Relaxed structures from a DFT study of interstitial H in amorphous In-Ga-Zn oxide (In:Ga:Zn = 4:1:1)

They can include metastable forms and reference structures, such as a clean host or a free molecule. Learned potentials proposed many of the starting structures, and made any amorphous part.

A periodic cell (Ga12HIn48O102Zn12, charge +1), relaxed in r2SCAN:
175
Lattice="13.1759 0 0 0 13.1759 0 0 0 13.1759" pbc="T T T"
In 7.953 10.44 0.025
O 1.557 6.606 0.089
In 10.723 12.523 0.216
O 4.014 11.39 0.332
O 2.608 1.489 0.428
O 0.902 9.249 0.424
O 6.281 8.923 0.583
O 9.1 5.863 0.7
In 7.588 7.272 0.657
O 11.908 10.911 0.724
O 5.077 0.813 0.785
O 11.807 1.145 0.788
O 12.001 4.71 0.949
O 1.278 12.41 0.9
O 12.106 7.241 0.988
In 11.011 8.999 0.982
O 7.928 1.329 1.185
O 8.954 9.014 1.189
O 6.551 11.559 1.178
O 0.901 3.056 1.369
Ga 0.458 10.859 1.379
O 9.176 11.871 1.39
O 4.291 3.456 1.564
O 3.269 9.259 1.642
In 3.258 12.913 1.605
O 3.775 6.43 1.672
In 2.045 7.685 1.905
In 5.981 2.227 2.023
Ga 2.598 2.698 2.02
In 5.125 10.138 1.951
In 12.143 2.932 2.196
Zn 7.501 12.823 2.27
Ga 12.264 5.985 2.418
Zn 8.97 2.189 2.546
In 8.835 5.18 2.664
O 7.209 6.561 2.689
O 10.211 3.554 2.831
O 7.397 3.519 2.874
In 4.313 5.121 3.1
O 0.685 6.779 3.091
O 11.056 9.361 3.057
In 9.424 10.693 3.126
O 3.136 1.268 3.182
O 0.891 10.624 3.17
O 4.012 11.637 3.242
O 10.632 6.282 3.364
O 2.499 3.981 3.489
O 6.26 0.804 3.629
O 12.618 4.528 3.728
O 9.27 0.786 3.778
O 12.26 1.602 3.751
O 5.739 9.039 3.772
O 7.739 11.568 3.953
O 11.031 11.804 4.017
Ga 7.071 7.73 4.056
Ga 10.969 0.413 4.323
O 8.486 8.936 4.346
Zn 2.546 10.722 4.292
In 12.486 10.401 4.442
In 1.254 5.382 4.527
In 10.332 7.96 4.493
Zn 10.769 4.442 4.625
O 5.099 4.028 4.678
In 4.582 13.056 4.73
O 3.675 6.353 4.826
O 8.807 4.914 4.915
Zn 4.26 8.277 4.905
In 2.777 2.472 4.968
In 7.108 3.562 4.958
In 7.793 0.255 5.177
O 2.496 9.002 5.168
O 12.131 8.585 5.337
In 6.811 10.341 5.363
O 1.317 1.086 5.63
In 12.866 2.346 5.653
O 6.788 7.044 5.772
O 3.095 11.839 5.941
O 4.296 1.565 5.995
O 1.373 3.753 5.964
O 6.133 12.308 6.048
O 11.505 0.752 6.075
O 7.851 2.09 6.16
H 12.352 12.343 6.207
O 11.55 3.824 6.324
O 12.95 11.558 6.31
In 4.778 5.304 6.423
O 0.925 6.394 6.351
O 5.16 9.501 6.37
O 10.019 7.242 6.55
O 9.049 12.717 6.665
In 8.342 5.813 6.786
In 12.261 7.344 6.927
O 6.66 4.482 6.968
In 2.123 8.016 6.952
In 1.622 12.887 7.066
O 7.826 9.715 7.244
O 10.355 10.083 7.301
Zn 3.915 10.668 7.354
Zn 1.671 4.796 7.552
O 4.442 7 7.585
In 6.22 8.166 7.628
Ga 9.318 8.58 7.702
Zn 12.184 10.361 7.744
In 10.409 0.826 7.789
Ga 4.099 2.017 7.775
O 3.704 3.878 7.825
Ga 9.001 11.32 7.817
O 0.235 8.812 7.911
Zn 6.093 12.772 7.932
Ga 11.15 4.391 8.004
In 7.516 2.852 8.076
O 9.295 4.412 8.076
O 5.816 1.51 8.419
O 12.003 5.986 8.419
O 2.752 1.022 8.51
O 7.967 7.158 8.475
O 2.915 9.252 8.458
O 12.456 1.014 8.595
O 2.124 6.404 8.822
O 4.619 11.774 8.828
O 1.231 11.858 8.8
O 7.586 11.89 9.031
O 10.323 12.209 9.028
O 9.032 1.664 9.135
O 1.156 4.071 9.393
O 9.907 8.48 9.486
O 11.411 3.461 9.565
In 3.767 7.621 9.584
O 5.647 8.784 9.6
In 1.204 9.813 9.66
Zn 6.052 10.758 9.719
In 0.057 2.405 9.945
In 0.301 6.265 9.857
O 12.341 10.565 9.877
O 7.35 3.704 10.044
In 3.168 4.302 9.971
In 12.504 12.626 9.974
In 2.855 12.696 10.084
In 9.434 3.729 10.247
Ga 8.778 7.205 10.24
Zn 5.804 1.45 10.355
O 4.433 5.842 10.546
In 8.942 12.961 10.45
O 4.698 3.075 10.712
O 0.821 8.087 10.828
In 10.681 9.814 10.831
O 9.626 5.736 10.939
O 0.903 0.527 10.983
O 2.348 10.874 11.055
O 4.387 0.41 11.261
In 6.131 4.676 11.351
O 10.957 0.262 11.463
O 7.284 0.641 11.519
O 6.403 10.724 11.626
O 12.689 5.872 11.723
O 7.969 8.044 11.661
In 5.902 8.514 11.711
O 3.785 8.204 11.78
O 9.448 11.192 11.818
O 12.958 2.806 11.996
O 11.356 8.376 12.134
O 9.41 2.817 12.159
O 2.729 4.291 12.185
Zn 11.155 2.108 12.326
Ga 0.113 7.734 12.545
In 4.198 2.384 12.64
O 5.959 6.309 12.644
In 5.591 12.441 12.594
Ga 7.815 2.052 12.669
In 10.807 5.984 12.719
In 3.706 6.21 12.757
In 2.815 9.858 12.766
O 6.352 3.15 12.869
In 0.711 4.54 12.971
In 0.653 1.045 13.067

A periodic cell (Ga12HIn48O102Zn12, charge +1), relaxed in HSE06:
175
Lattice="13.1759 0 0 0 13.1759 0 0 0 13.1759" pbc="T T T"
In 7.95 10.424 0.024
O 1.558 6.621 0.072
In 10.731 12.514 0.236
O 4 11.376 0.342
O 2.61 1.486 0.426
O 0.92 9.269 0.406
In 7.598 7.254 0.621
O 6.283 8.9 0.567
O 9.115 5.851 0.679
O 11.914 10.912 0.737
O 5.079 0.796 0.794
O 11.814 1.141 0.8
O 12.025 4.729 0.949
O 1.273 12.423 0.912
O 12.104 7.261 0.985
In 11.006 9.011 0.981
O 8.963 8.972 1.101
O 7.926 1.325 1.189
O 6.549 11.53 1.172
O 0.905 3.056 1.366
Ga 0.47 10.861 1.373
O 9.183 11.854 1.396
O 4.297 3.42 1.593
O 3.293 9.213 1.611
In 3.251 12.904 1.605
O 3.753 6.37 1.667
In 2.062 7.657 1.883
In 5.124 10.112 1.941
In 5.996 2.219 2.026
Ga 2.595 2.682 2.024
In 12.16 2.95 2.208
Zn 7.474 12.81 2.265
Ga 12.271 6.005 2.412
Zn 8.971 2.187 2.561
In 8.856 5.186 2.644
O 7.269 6.589 2.671
O 10.219 3.562 2.807
O 7.411 3.517 2.87
In 4.286 5.098 3.121
O 0.712 6.768 3.077
O 11.034 9.398 3.051
O 3.081 1.242 3.184
O 0.888 10.624 3.169
In 9.45 10.756 3.165
O 4.014 11.636 3.235
O 10.638 6.308 3.356
O 2.492 3.954 3.512
O 6.253 0.791 3.618
O 12.616 4.552 3.717
O 9.276 0.798 3.807
O 12.243 1.653 3.791
O 5.75 9.043 3.77
Ga 7.099 7.751 4.036
O 7.75 11.583 3.972
O 11.06 11.839 4.032
O 8.503 8.967 4.328
Zn 2.551 10.716 4.29
Ga 10.973 0.443 4.356
In 12.489 10.415 4.434
In 1.243 5.372 4.526
In 10.331 7.982 4.476
Zn 10.776 4.452 4.613
O 5.144 4.063 4.675
In 4.588 13.048 4.724
O 3.682 6.334 4.844
O 8.821 4.926 4.905
Zn 4.285 8.252 4.94
In 2.704 2.424 4.964
In 7.133 3.593 4.95
In 7.786 0.268 5.184
O 2.531 9.01 5.197
O 12.116 8.61 5.327
In 6.821 10.342 5.364
O 1.265 1.084 5.686
In 12.838 2.358 5.703
O 6.838 7.078 5.756
O 3.104 11.84 5.938
O 4.249 1.561 5.97
O 1.356 3.754 5.968
O 6.13 12.31 6.036
O 11.482 0.776 6.111
O 7.802 2.101 6.153
H 12.37 12.347 6.209
O 11.549 3.856 6.333
O 0.903 6.412 6.322
O 12.955 11.561 6.304
In 4.781 5.279 6.431
O 5.191 9.492 6.375
O 10.031 7.266 6.539
O 9.028 12.733 6.681
In 8.353 5.829 6.771
In 12.249 7.359 6.91
In 2.064 8.038 6.946
O 6.679 4.501 6.96
In 1.656 12.871 7.074
O 7.836 9.725 7.236
O 10.351 10.099 7.327
Zn 3.925 10.642 7.348
Zn 1.671 4.803 7.555
O 4.509 6.966 7.598
In 6.245 8.159 7.624
Ga 9.323 8.591 7.706
Zn 12.181 10.386 7.75
In 10.39 0.82 7.819
Ga 4.101 2.009 7.755
O 3.705 3.863 7.833
Ga 8.99 11.329 7.824
O 0.215 8.824 7.904
Zn 6.092 12.766 7.93
Ga 11.139 4.423 8.011
In 7.51 2.87 8.072
O 9.291 4.436 8.071
O 5.814 1.516 8.413
O 12.023 6.005 8.407
O 2.782 0.989 8.502
O 7.995 7.17 8.457
O 2.903 9.224 8.45
O 12.413 1.028 8.655
O 2.105 6.418 8.787
O 4.622 11.757 8.82
O 1.235 11.86 8.802
O 7.579 11.886 9.039
O 10.3 12.219 9.044
O 9.014 1.681 9.131
O 1.165 4.062 9.405
In 3.783 7.59 9.547
O 9.896 8.5 9.499
O 11.394 3.489 9.565
O 5.646 8.769 9.591
In 1.206 9.818 9.657
Zn 6.05 10.745 9.723
In 0.302 6.286 9.852
O 12.344 10.592 9.887
In 0.023 2.432 9.964
O 7.345 3.75 10.028
In 3.162 4.267 9.99
In 12.507 12.64 10.004
In 2.861 12.681 10.082
In 9.421 3.74 10.247
Ga 8.789 7.195 10.228
Zn 5.786 1.426 10.351
O 4.406 5.817 10.537
In 8.931 12.946 10.464
O 4.682 3.051 10.739
O 0.807 8.1 10.812
In 10.693 9.819 10.832
O 9.659 5.742 10.932
O 0.893 0.535 10.995
O 2.358 10.864 11.046
O 4.387 0.377 11.266
In 6.109 4.657 11.351
O 10.943 0.236 11.494
O 7.285 0.631 11.517
O 7.927 7.984 11.633
O 6.393 10.713 11.635
O 12.701 5.879 11.716
In 5.893 8.503 11.702
O 3.79 8.187 11.761
O 9.438 11.171 11.814
O 12.946 2.807 12.007
O 9.397 2.798 12.138
O 11.382 8.402 12.136
O 2.72 4.298 12.194
Zn 11.142 2.091 12.344
Ga 0.115 7.754 12.538
O 5.938 6.276 12.639
In 5.574 12.415 12.604
Ga 7.81 2.036 12.669
In 4.212 2.36 12.663
In 10.826 5.994 12.716
In 3.704 6.203 12.748
In 2.829 9.839 12.749
O 6.345 3.129 12.86
In 0.712 4.545 12.967
In 0.654 1.051 13.07

A periodic cell (Ga12HIn48O102Zn12, charge +1), relaxed in r2SCAN:
175
Lattice="13.1759 0 0 0 13.1759 0 0 0 13.1759" pbc="T T T"
O 1.592 6.612 0.149
In 10.708 12.546 0.217
O 4.06 11.36 0.32
O 2.649 1.474 0.39
O 6.321 8.888 0.542
O 0.93 9.29 0.497
In 7.56 7.197 0.627
O 9.165 5.904 0.705
O 11.921 10.944 0.721
O 5.129 0.778 0.759
O 11.816 1.165 0.754
O 1.309 12.425 0.85
O 12.061 4.763 0.944
O 8.004 1.3 1.125
O 12.18 7.312 1.077
In 11.089 9.047 1.063
O 6.618 11.496 1.139
O 9.001 9.027 1.237
O 0.923 3.027 1.291
Ga 0.471 10.913 1.394
O 9.215 11.851 1.425
O 4.332 3.403 1.535
O 3.86 6.408 1.638
O 3.308 9.267 1.647
In 3.294 12.9 1.556
In 5.167 10.112 1.94
In 6.048 2.205 1.97
Ga 2.616 2.678 1.988
In 2.154 7.665 1.963
In 12.2 2.937 2.17
Zn 7.541 12.809 2.204
Ga 12.363 5.974 2.44
Zn 9.046 2.145 2.503
In 8.887 5.158 2.64
O 7.21 6.489 2.657
O 7.487 3.465 2.825
O 10.275 3.532 2.829
In 4.372 5.059 3.043
In 9.143 10.413 2.953
O 3.089 1.213 3.15
O 0.767 6.761 3.119
O 11.053 9.582 3.21
O 0.813 10.794 3.202
O 4.082 11.647 3.201
O 10.708 6.298 3.36
O 2.542 3.921 3.469
O 6.337 0.758 3.571
O 9.361 0.697 3.707
O 12.4 1.607 3.746
O 12.72 4.484 3.754
O 5.75 8.985 3.784
Ga 7.05 7.638 4.045
O 7.737 11.483 3.97
Zn 2.563 10.789 4.186
O 8.506 8.801 4.293
Ga 11.01 0.692 4.474
In 10.418 7.975 4.521
O 5.222 4.048 4.61
Zn 10.811 4.539 4.594
In 1.474 5.467 4.571
In 12.562 10.37 4.61
In 4.634 13.058 4.702
O 3.668 6.273 4.779
O 11.226 12.027 4.83
In 2.649 2.343 4.934
In 7.181 3.495 4.917
O 8.849 4.881 4.88
O 2.475 8.986 4.863
Zn 4.215 8.181 5.005
In 7.868 0.175 5.129
O 12.303 8.366 5.361
In 6.744 10.278 5.37
In 12.869 2.693 5.579
H 10.555 11.925 5.554
O 1.113 1.132 5.751
O 6.808 6.986 5.761
O 4.266 1.571 5.923
O 1.461 3.82 5.949
O 3.107 11.844 5.887
O 11.062 1.719 6.046
O 6.178 12.279 6.023
O 7.807 1.977 6.126
O 11.791 4.534 6.333
In 4.806 5.201 6.396
O 1.097 6.486 6.419
O 5.112 9.414 6.384
O 10.012 7.2 6.516
O 0.348 10.718 6.461
O 9.28 12.629 6.538
In 1.452 8.655 6.605
In 8.359 5.757 6.769
In 12.213 6.849 6.812
O 6.72 4.403 6.919
In 1.509 12.766 7.013
O 7.838 9.666 7.202
O 10.369 10.044 7.203
Zn 3.872 10.628 7.323
Zn 1.725 4.862 7.596
In 6.254 8.093 7.627
Ga 4.05 2.005 7.722
O 4.625 6.812 7.657
Ga 9.347 8.541 7.68
In 10.462 0.862 7.816
O 3.754 3.861 7.788
Zn 12.166 10.114 7.811
Ga 9.03 11.298 7.784
Zn 6.041 12.757 7.901
In 7.499 2.775 8.038
O 9.301 4.318 8.038
Ga 11.152 4.364 8.053
O 13.16 8.403 8.187
O 2.731 9.186 8.267
O 2.762 0.916 8.415
O 5.775 1.479 8.379
O 12.496 0.829 8.48
O 8.021 7.119 8.466
O 11.837 5.972 8.639
O 4.61 11.713 8.78
O 1.233 11.847 8.846
O 7.584 11.866 8.94
O 10.307 12.162 9.008
O 8.969 1.575 9.112
O 1.265 3.755 9.178
O 2.096 6.194 9.166
O 11.349 3.183 9.429
In 3.707 7.552 9.409
O 9.898 8.511 9.479
O 5.579 8.764 9.55
In 1.262 9.875 9.695
Zn 6.048 10.718 9.662
In 0.179 6.722 9.798
In 0.093 2.282 9.85
O 12.338 10.504 9.882
O 7.336 3.632 10.017
In 3.099 4.324 9.991
In 12.485 12.559 9.971
In 2.891 12.706 10.037
In 9.416 3.692 10.212
Ga 8.807 7.195 10.232
Zn 5.801 1.467 10.316
In 8.918 12.925 10.412
O 4.458 5.842 10.555
O 4.67 3.069 10.693
O 9.623 5.705 10.93
In 10.683 9.786 10.872
O 0.874 0.495 10.967
O 0.86 8.286 10.993
O 2.47 10.891 11.042
O 4.415 0.395 11.232
In 6.109 4.652 11.287
O 10.948 0.228 11.44
O 7.277 0.606 11.491
O 7.985 8.063 11.646
In 5.874 8.447 11.65
O 6.4 10.684 11.565
O 12.728 5.997 11.705
O 3.775 8.193 11.76
O 9.439 11.178 11.812
O 12.962 2.82 11.908
O 9.43 2.792 12.113
O 2.722 4.295 12.188
O 11.285 8.351 12.21
Zn 11.185 2.095 12.255
Ga 7.834 2.028 12.614
In 4.234 2.364 12.615
O 5.999 6.284 12.607
In 5.615 12.408 12.55
In 10.847 6.06 12.692
In 3.704 6.212 12.708
Ga 0.178 7.749 12.663
O 6.381 3.132 12.837
In 2.828 9.838 12.761
In 0.709 4.553 12.889
In 0.676 1.074 13.035
In 7.945 10.348 13.096

A periodic cell (Ga12HIn48O102Zn12, charge +1), relaxed in HSE06:
175
Lattice="13.1759 0 0 0 13.1759 0 0 0 13.1759" pbc="T T T"
O 1.594 6.642 0.14
In 10.721 12.553 0.25
O 4.047 11.357 0.331
O 2.65 1.483 0.381
O 6.327 8.868 0.53
O 0.95 9.334 0.463
In 7.543 7.172 0.605
O 9.181 5.931 0.696
O 11.924 10.954 0.743
O 5.131 0.763 0.765
O 11.821 1.175 0.775
O 12.079 4.803 0.942
O 1.299 12.454 0.874
O 7.986 1.313 1.132
O 12.195 7.357 1.08
In 11.085 9.068 1.062
O 6.622 11.47 1.126
O 9.009 9.056 1.224
O 0.924 3.035 1.289
Ga 0.481 10.924 1.392
O 9.223 11.876 1.436
O 4.341 3.372 1.558
O 3.85 6.351 1.629
O 3.337 9.225 1.618
In 3.285 12.899 1.556
In 2.185 7.637 1.948
In 5.168 10.1 1.932
In 6.058 2.195 1.982
Ga 2.614 2.669 1.984
In 12.221 2.978 2.193
Zn 7.531 12.8 2.19
Ga 12.373 6.016 2.436
Zn 9.049 2.151 2.513
In 8.908 5.169 2.626
O 7.253 6.508 2.645
O 7.498 3.467 2.824
O 10.283 3.549 2.799
In 9.136 10.419 2.935
O 3.038 1.196 3.137
In 4.345 5.03 3.058
O 0.802 6.768 3.113
O 11.041 9.603 3.214
O 0.815 10.782 3.201
O 4.082 11.649 3.194
O 10.708 6.33 3.35
O 2.535 3.893 3.484
O 6.334 0.743 3.563
O 9.371 0.719 3.731
O 12.717 4.543 3.731
O 12.382 1.678 3.797
O 5.765 8.987 3.777
Ga 7.07 7.648 4.033
O 7.751 11.482 3.976
Zn 2.567 10.779 4.188
O 8.517 8.814 4.283
Ga 11.015 0.704 4.494
In 10.416 7.991 4.515
O 5.267 4.08 4.604
Zn 10.833 4.561 4.581
In 1.454 5.448 4.568
In 12.564 10.377 4.603
In 4.648 13.043 4.699
O 3.661 6.248 4.782
O 11.25 12.044 4.846
In 2.584 2.292 4.919
In 7.21 3.517 4.911
O 8.867 4.89 4.873
O 2.506 8.991 4.903
Zn 4.23 8.157 5.015
In 7.873 0.178 5.127
O 12.29 8.381 5.354
In 6.764 10.276 5.367
H 10.572 11.93 5.552
In 12.848 2.659 5.672
O 1.085 1.098 5.79
O 6.844 7.003 5.752
O 4.222 1.558 5.888
O 1.432 3.793 5.938
O 3.131 11.83 5.885
O 6.184 12.276 6.011
O 11.057 1.681 6.09
O 7.777 1.981 6.114
O 11.783 4.502 6.343
In 4.811 5.176 6.392
O 1.082 6.479 6.404
O 5.147 9.402 6.381
O 0.362 10.71 6.445
O 10.025 7.209 6.513
O 9.266 12.621 6.543
In 1.453 8.649 6.607
In 8.37 5.765 6.757
In 12.219 6.872 6.806
O 6.738 4.412 6.911
In 1.559 12.731 7.01
O 7.85 9.666 7.195
O 10.372 10.049 7.231
Zn 3.894 10.595 7.319
Zn 1.72 4.832 7.593
O 4.644 6.803 7.628
In 6.272 8.081 7.618
Ga 4.054 1.997 7.692
Ga 9.355 8.543 7.684
In 10.431 0.835 7.839
O 3.754 3.849 7.766
Zn 12.179 10.13 7.805
Ga 9.022 11.293 7.79
Zn 6.044 12.749 7.898
In 7.502 2.783 8.03
O 9.294 4.34 8.043
Ga 11.138 4.392 8.065
O 13.166 8.412 8.175
O 2.726 9.165 8.273
O 2.806 0.87 8.391
O 5.776 1.484 8.366
O 8.035 7.126 8.455
O 12.429 0.866 8.561
O 11.868 5.988 8.618
O 4.618 11.693 8.772
O 1.229 11.857 8.847
O 7.578 11.856 8.945
O 10.282 12.162 9.025
O 8.954 1.581 9.111
O 1.293 3.691 9.168
O 2.083 6.175 9.165
In 3.715 7.516 9.371
O 11.335 3.256 9.473
O 9.889 8.52 9.491
O 5.577 8.732 9.539
In 1.27 9.889 9.695
Zn 6.048 10.697 9.662
In 0.182 6.743 9.796
In 0.047 2.313 9.89
O 12.341 10.529 9.89
O 7.325 3.657 10.001
In 3.078 4.311 10.009
In 12.487 12.574 10.002
In 2.905 12.696 10.026
In 9.396 3.71 10.222
Ga 8.807 7.197 10.228
Zn 5.786 1.46 10.305
In 8.907 12.912 10.424
O 4.446 5.824 10.536
O 4.64 3.055 10.714
O 9.633 5.718 10.931
In 10.69 9.794 10.864
O 0.851 0.512 10.986
O 0.842 8.307 10.977
O 2.484 10.893 11.034
O 4.42 0.372 11.231
In 6.08 4.634 11.276
O 10.926 0.207 11.478
O 7.275 0.597 11.489
O 7.955 8.037 11.636
In 5.863 8.43 11.64
O 6.374 10.669 11.57
O 12.732 6.024 11.703
O 3.779 8.181 11.758
O 9.417 11.149 11.8
O 12.943 2.834 11.933
O 9.408 2.782 12.101
O 2.693 4.333 12.182
O 11.286 8.375 12.214
Zn 11.164 2.088 12.283
Ga 7.822 2.016 12.613
In 4.255 2.329 12.629
O 5.983 6.261 12.591
In 5.601 12.388 12.557
In 10.858 6.092 12.685
In 3.696 6.212 12.698
Ga 0.185 7.781 12.662
In 2.844 9.831 12.746
O 6.366 3.117 12.816
In 0.697 4.575 12.89
In 0.671 1.092 13.046
In 7.933 10.326 13.075

A periodic cell (Ga12HIn48O102Zn12, charge +1), relaxed in r2SCAN:
175
Lattice="13.1759 0 0 0 13.1759 0 0 0 13.1759" pbc="T T T"
O 1.581 6.591 0.09
In 7.994 10.426 0.07
In 10.75 12.513 0.204
O 4.063 11.376 0.337
O 2.63 1.469 0.382
O 0.942 9.258 0.478
In 7.618 7.243 0.627
O 6.317 8.918 0.59
O 9.136 5.83 0.665
O 5.101 0.802 0.767
O 11.824 1.15 0.751
O 11.944 10.915 0.751
O 12.042 4.758 0.919
O 1.297 12.399 0.925
O 12.176 7.3 1.044
In 11.029 9.026 1.045
O 8.989 8.923 1.116
O 7.978 1.319 1.15
O 6.588 11.567 1.174
O 0.916 3.045 1.295
Ga 0.481 10.857 1.445
O 9.231 11.833 1.413
O 4.31 3.435 1.525
In 3.288 12.906 1.576
O 3.817 6.424 1.66
O 3.298 9.269 1.679
In 2.09 7.668 1.858
In 6.025 2.226 1.974
Ga 2.607 2.688 1.97
In 5.16 10.14 1.952
In 12.172 2.952 2.156
Zn 7.537 12.837 2.261
Ga 12.334 6.017 2.422
Zn 9.009 2.197 2.523
In 8.873 5.184 2.635
O 7.252 6.563 2.673
O 7.437 3.515 2.833
O 10.252 3.563 2.841
O 3.084 1.233 3.133
In 4.335 5.088 3.061
O 11.068 9.475 3.125
O 0.759 6.859 3.164
O 0.885 10.584 3.242
O 4.043 11.645 3.247
In 9.515 10.857 3.256
O 10.68 6.311 3.359
O 2.536 3.931 3.462
O 6.278 0.816 3.609
O 9.261 0.725 3.691
O 12.314 1.616 3.715
O 12.701 4.545 3.662
O 5.745 9.025 3.775
Ga 7.109 7.732 4.037
O 7.724 11.571 3.963
O 11.082 11.921 4.191
Zn 2.504 10.876 4.292
Ga 10.962 0.546 4.385
O 8.498 8.948 4.356
In 1.347 5.369 4.505
In 10.362 8.005 4.488
O 5.168 4.103 4.647
Zn 10.796 4.548 4.596
In 12.509 10.488 4.627
H 1.742 8.476 4.655
In 4.628 13.062 4.728
O 3.625 6.356 4.794
In 2.649 2.331 4.917
In 7.137 3.565 4.921
O 8.81 4.93 4.883
Zn 4.319 8.204 4.932
In 7.824 0.25 5.172
O 2.405 8.948 5.191
O 12.215 8.507 5.321
In 6.8 10.322 5.362
In 12.809 2.529 5.595
O 1.137 1.084 5.667
O 6.747 7.053 5.753
O 4.256 1.582 5.94
O 1.404 3.733 5.905
O 3.06 11.85 5.928
O 11.071 1.462 6
O 6.149 12.296 6.049
O 7.78 2.072 6.138
O 11.762 4.295 6.271
O 5.084 9.488 6.341
In 4.768 5.272 6.41
O 1.012 6.324 6.383
O 13.162 11.273 6.425
O 10.006 7.231 6.52
O 9.125 12.69 6.623
In 8.339 5.806 6.761
In 12.267 7.189 6.856
O 6.662 4.487 6.959
In 1.383 12.787 7.027
In 2.181 7.856 7.149
O 7.809 9.692 7.226
O 10.372 10.037 7.291
Zn 3.891 10.717 7.359
O 4.363 7.01 7.545
Zn 1.64 4.679 7.558
In 6.195 8.161 7.61
Ga 4.047 2 7.734
Ga 9.315 8.556 7.69
Zn 12.24 10.219 7.739
In 10.438 0.822 7.805
O 3.697 3.882 7.79
Ga 9.046 11.307 7.792
Zn 6.111 12.781 7.93
O 9.302 4.375 8.023
Ga 11.157 4.421 7.982
In 7.5 2.84 8.054
O 0.221 8.529 8.102
O 5.782 1.512 8.384
O 7.95 7.136 8.447
O 12.517 0.89 8.493
O 2.711 1.006 8.47
O 11.924 6.028 8.502
O 2.923 9.268 8.476
O 4.648 11.769 8.822
O 1.259 11.847 8.866
O 2.153 6.384 8.958
O 7.609 11.873 8.995
O 10.331 12.191 9.025
O 8.995 1.624 9.128
O 1.195 3.974 9.323
O 11.401 3.303 9.414
O 9.88 8.462 9.485
O 5.658 8.776 9.587
In 3.793 7.646 9.66
In 1.234 9.864 9.697
Zn 6.083 10.754 9.708
In 0.243 6.566 9.809
In 0.096 2.33 9.861
O 12.333 10.507 9.877
O 7.365 3.693 10.022
In 3.159 4.334 9.96
In 12.492 12.571 9.957
In 2.879 12.717 10.051
In 9.457 3.678 10.195
Ga 8.776 7.147 10.204
Zn 5.809 1.464 10.321
In 8.941 12.937 10.437
O 4.483 5.843 10.531
O 4.705 3.088 10.691
In 10.67 9.769 10.847
O 9.661 5.692 10.892
O 0.905 8.202 10.942
O 0.879 0.503 10.973
O 2.439 10.892 11.068
O 4.411 0.411 11.245
In 6.156 4.665 11.337
O 10.966 0.236 11.441
O 7.284 0.621 11.498
O 7.963 7.966 11.628
O 6.448 10.711 11.615
O 12.718 5.947 11.681
In 5.937 8.53 11.719
O 3.828 8.202 11.817
O 9.465 11.176 11.831
O 12.964 2.81 11.915
O 9.434 2.791 12.113
O 2.741 4.3 12.159
O 11.358 8.352 12.172
Zn 11.184 2.092 12.272
Ga 7.843 2.034 12.633
In 4.221 2.363 12.603
Ga 0.137 7.753 12.604
In 5.626 12.433 12.572
In 10.833 6.023 12.681
O 5.975 6.271 12.662
O 6.378 3.126 12.849
In 3.743 6.18 12.75
In 2.831 9.867 12.784
In 0.708 4.539 12.884
In 0.665 1.043 13.045
